Relaxed structures from a DFT study of C on Si's site next to interstitial O in SiO2 (P3221)

They can include metastable forms, forms that only their symmetry keeps from distorting, and reference structures, such as a clean host or a free molecule. Many lattices were held, and may come from another functional. Learned potentials proposed many of the starting structures, and made any amorphous part.

A supercell with the defect (1 C, 49 O and 23 Si atoms), relaxed in r2SCAN:
73
Lattice="0 -8.5203 -5.416 0 8.5203 -5.416 9.8384 0 -5.416" pbc="T T T"
O 8.207 0.646 -13.86
O 6.334 -1.111 -13.281
O 8.788 3.104 -13.233
O 9.266 -3.217 -12.682
Si 7.317 0.01 -12.662
Si 9.74 4.246 -12.623
O 8.801 5.383 -11.982
O 6.459 1.153 -11.915
O 8.37 -3.371 -11.55
O 8.289 -0.671 -11.565
O 5.761 3.643 -11.494
O 3.145 -0.608 -11.391
Si 3.742 -1.998 -10.823
Si 6.272 2.29 -10.78
Si 8.692 6.475 -10.8
Si 8.646 -1.975 -10.7
O 2.707 2.579 -10.271
O 5.194 -1.717 -10.165
O 7.591 -5.873 -10.101
O 7.66 2.602 -10.002
O 2.787 -2.62 -9.68
O 5.164 1.786 -9.715
O 7.646 5.977 -9.687
O 7.676 -2.251 -9.455
Si 8.664 -6.445 -9.052
Si 3.692 2.035 -9.098
Si 1.346 -2.44 -8.984
Si 8.774 2.027 -8.976
Si 6.22 6.269 -9.011
Si 6.157 -2.147 -8.937
O 0.997 -3.992 -8.482
O 3.164 0.63 -8.486
O 5.684 -3.57 -8.352
O 5.688 4.887 -8.369
O 8.195 0.687 -8.288
O 3.843 -5.402 -7.859
O 3.768 3.146 -7.919
O 1.466 -1.311 -7.833
O 6.191 -1.023 -7.776
O 9.135 3.1 -7.798
C 0.159 -4.403 -7.458
Si 2.326 -0.056 -7.279
Si 4.778 -4.26 -7.203
Si 4.707 4.275 -7.241
Si 7.244 0.037 -7.15
O 1.335 -7.333 -6.656
O 1.372 1.081 -6.643
O 3.81 5.472 -6.633
O 3.834 -3.141 -6.532
O 6.345 1.201 -6.509
O 0.868 -4.738 -6.32
O 3.308 -0.598 -6.112
O 0.85 3.606 -6.067
O 8.197 -0.649 -6.033
O 5.56 3.645 -6.024
Si 1.267 -6.145 -5.567
Si 1.322 2.186 -5.462
Si 3.783 -1.975 -5.416
Si 6.177 2.314 -5.363
O 0.319 -1.798 -4.779
O 5.228 -1.726 -4.756
O 2.759 2.402 -4.769
O 0.292 6.622 -4.667
O 0.231 -6.575 -4.411
O 0.275 1.651 -4.358
O 2.782 -2.443 -4.238
O 5.218 1.73 -4.206
Si 1.319 -2.263 -3.6
Si 3.759 1.968 -3.578
O 0.824 -3.662 -2.969
O 3.273 0.582 -2.911
O 1.344 -1.146 -2.431
Si 2.278 -0.003 -1.783

A supercell with the defect (1 C, 49 O and 23 Si atoms), relaxed in HSE06:
73
Lattice="0 -8.5203 -5.416 0 8.5203 -5.416 9.8384 0 -5.416" pbc="T T T"
O 8.212 0.659 -13.849
O 6.342 -1.099 -13.292
O 8.803 3.113 -13.242
O 9.27 -3.229 -12.667
Si 7.325 0.011 -12.662
Si 9.753 4.247 -12.623
O 8.815 5.371 -11.967
O 6.473 1.143 -11.9
O 8.405 -3.376 -11.554
O 8.291 -0.687 -11.576
O 5.774 3.63 -11.508
O 3.147 -0.621 -11.396
Si 3.735 -2.006 -10.82
Si 6.268 2.284 -10.778
Si 8.689 6.467 -10.797
Si 8.645 -1.979 -10.7
O 2.686 2.585 -10.258
O 5.177 -1.718 -10.154
O 7.571 -5.868 -10.081
O 7.639 2.601 -9.982
O 2.77 -2.621 -9.688
O 5.143 1.786 -9.734
O 7.633 5.977 -9.695
O 7.66 -2.256 -9.474
Si 8.66 -6.437 -9.052
Si 3.683 2.041 -9.101
Si 1.338 -2.439 -8.981
Si 8.768 2.033 -8.975
Si 6.216 6.278 -9.01
Si 6.153 -2.14 -8.939
O 0.994 -3.985 -8.477
O 3.159 0.642 -8.482
O 5.688 4.903 -8.36
O 5.686 -3.556 -8.341
O 8.206 0.696 -8.277
O 3.858 -5.396 -7.867
O 3.778 3.152 -7.929
O 1.471 -1.308 -7.838
O 6.203 -1.012 -7.789
O 9.145 3.108 -7.811
C 0.163 -4.402 -7.463
Si 2.332 -0.059 -7.282
Si 4.789 -4.262 -7.203
Si 4.712 4.274 -7.242
Si 7.255 0.036 -7.15
O 1.346 -7.339 -6.647
O 1.383 1.068 -6.631
O 3.816 5.459 -6.62
O 3.846 -3.157 -6.516
O 6.362 1.192 -6.498
O 0.872 -4.748 -6.336
O 3.32 -0.613 -6.132
O 0.864 3.594 -6.081
O 8.201 -0.665 -6.043
O 5.568 3.632 -6.04
Si 1.26 -6.146 -5.571
Si 1.318 2.179 -5.462
Si 3.782 -1.98 -5.418
Si 6.174 2.309 -5.364
O 0.305 -1.79 -4.762
O 2.741 2.396 -4.75
O 5.217 -1.724 -4.745
O 0.277 6.624 -4.65
O 0.209 -6.573 -4.432
O 0.252 1.655 -4.377
O 2.769 -2.435 -4.25
O 5.201 1.726 -4.224
Si 1.317 -2.252 -3.598
Si 3.757 1.97 -3.576
O 0.831 -3.646 -2.959
O 3.284 0.592 -2.895
O 1.354 -1.134 -2.437
Si 2.287 -0.002 -1.779

A supercell with the defect (1 C, 49 O and 23 Si atoms), relaxed in PBEsol:
73
Lattice="0 -8.5203 -5.416 0 8.5203 -5.416 9.8384 0 -5.416" pbc="T T T"
O 8.199 0.625 -13.882
O 6.314 -1.122 -13.262
O 8.767 3.087 -13.212
O 9.26 -3.219 -12.696
Si 7.307 0.014 -12.663
Si 9.726 4.247 -12.624
O 8.778 5.4 -12.002
O 6.442 1.173 -11.934
O 8.366 -3.361 -11.566
O 8.291 -0.643 -11.551
O 5.754 3.669 -11.471
O 3.147 -0.589 -11.375
Si 3.742 -1.993 -10.819
Si 6.277 2.301 -10.776
Si 8.691 6.482 -10.798
Si 8.654 -1.966 -10.702
O 2.731 2.588 -10.286
O 5.211 -1.712 -10.182
O 7.616 -5.862 -10.126
O 7.681 2.618 -10.014
O 2.802 -2.627 -9.658
O 5.186 1.775 -9.693
O 7.661 5.966 -9.668
O 7.695 -2.261 -9.442
Si 8.669 -6.453 -9.053
Si 3.698 2.026 -9.097
Si 1.343 -2.445 -8.977
Si 8.783 2.02 -8.975
Si 6.218 6.265 -9.009
Si 6.161 -2.158 -8.94
O 0.994 -4.009 -8.486
O 3.166 0.606 -8.504
O 5.685 -3.597 -8.371
O 5.679 4.868 -8.385
O 8.192 0.668 -8.305
O 3.75 3.13 -7.898
O 3.826 -5.418 -7.839
O 1.446 -1.316 -7.813
O 6.175 -1.038 -7.762
O 9.138 3.082 -7.776
C 0.157 -4.409 -7.454
Si 2.318 -0.052 -7.28
Si 4.77 -4.26 -7.203
Si 7.234 0.037 -7.151
Si 4.695 4.275 -7.238
O 1.322 -7.327 -6.671
O 1.359 1.107 -6.67
O 3.816 -3.123 -6.556
O 3.786 5.481 -6.646
O 6.323 1.217 -6.533
O 0.866 -4.723 -6.307
O 3.299 -0.573 -6.092
O 8.19 -0.626 -6.013
O 0.842 3.633 -6.046
O 5.556 3.669 -6.004
Si 1.275 -6.141 -5.566
Si 1.327 2.198 -5.466
Si 3.783 -1.967 -5.417
Si 6.182 2.323 -5.364
O 0.34 -1.78 -4.795
O 5.244 -1.714 -4.773
O 2.782 2.416 -4.789
O 0.308 6.63 -4.682
O 0.257 -6.586 -4.388
O 0.298 1.635 -4.347
O 2.8 -2.459 -4.222
O 5.242 1.724 -4.187
Si 1.322 -2.272 -3.6
Si 3.764 1.961 -3.58
O 0.813 -3.685 -2.991
O 3.271 0.559 -2.933
O 1.33 -1.165 -2.409
Si 2.274 -0.007 -1.783

A supercell with the defect (1 C, 49 O and 23 Si atoms), relaxed in RPBE:
73
Lattice="0 -8.5203 -5.416 0 8.5203 -5.416 9.8384 0 -5.416" pbc="T T T"
O 8.202 0.601 -13.887
O 6.298 -1.135 -13.244
O 8.748 3.075 -13.201
O 9.23 -3.211 -12.698
Si 7.293 0.014 -12.659
Si 9.713 4.246 -12.625
O 6.411 1.187 -11.96
O 8.759 5.409 -12.014
O 8.326 -3.346 -11.549
O 8.276 -0.612 -11.52
O 5.748 3.691 -11.452
O 3.161 -0.572 -11.371
Si 3.752 -1.988 -10.823
Si 6.28 2.307 -10.781
Si 8.693 6.497 -10.806
Si 8.651 -1.95 -10.688
O 2.751 2.593 -10.291
O 5.233 -1.71 -10.196
O 7.642 -5.871 -10.144
O 7.704 2.624 -10.043
O 2.816 -2.629 -9.652
O 5.209 1.765 -9.676
O 7.674 5.969 -9.661
O 7.716 -2.249 -9.401
Si 3.71 2.018 -9.092
Si 8.677 -6.469 -9.049
Si 1.345 -2.441 -8.986
Si 8.787 2.012 -8.983
Si 6.222 6.257 -9.007
Si 6.165 -2.16 -8.933
O 0.98 -4.01 -8.493
O 3.176 0.587 -8.511
O 5.696 -3.614 -8.381
O 5.69 4.846 -8.392
O 8.183 0.649 -8.332
O 3.746 3.116 -7.88
O 3.825 -5.43 -7.834
O 1.428 -1.316 -7.809
O 9.113 3.072 -7.763
O 6.146 -1.04 -7.747
C 0.138 -4.407 -7.448
Si 2.31 -0.05 -7.28
Si 4.767 -4.26 -7.205
Si 7.22 0.044 -7.16
Si 4.697 4.273 -7.233
O 1.317 -7.326 -6.675
O 1.344 1.12 -6.688
O 3.778 5.489 -6.66
O 3.804 -3.112 -6.576
O 6.308 1.242 -6.564
O 0.859 -4.713 -6.29
O 3.288 -0.56 -6.075
O 8.185 -0.602 -6.009
O 0.838 3.649 -6.037
O 5.558 3.692 -5.979
Si 1.283 -6.143 -5.559
Si 1.334 2.206 -5.469
Si 3.782 -1.966 -5.417
Si 6.191 2.329 -5.367
O 0.352 -1.77 -4.806
O 5.252 -1.712 -4.778
O 2.803 2.424 -4.808
O 0.324 6.65 -4.706
O 0.282 -6.608 -4.364
O 0.321 1.627 -4.333
O 2.809 -2.479 -4.215
O 5.263 1.707 -4.182
Si 1.322 -2.281 -3.601
Si 3.774 1.951 -3.588
O 0.802 -3.703 -3.007
O 3.269 0.541 -2.952
O 1.321 -1.179 -2.397
Si 2.273 -0.01 -1.786
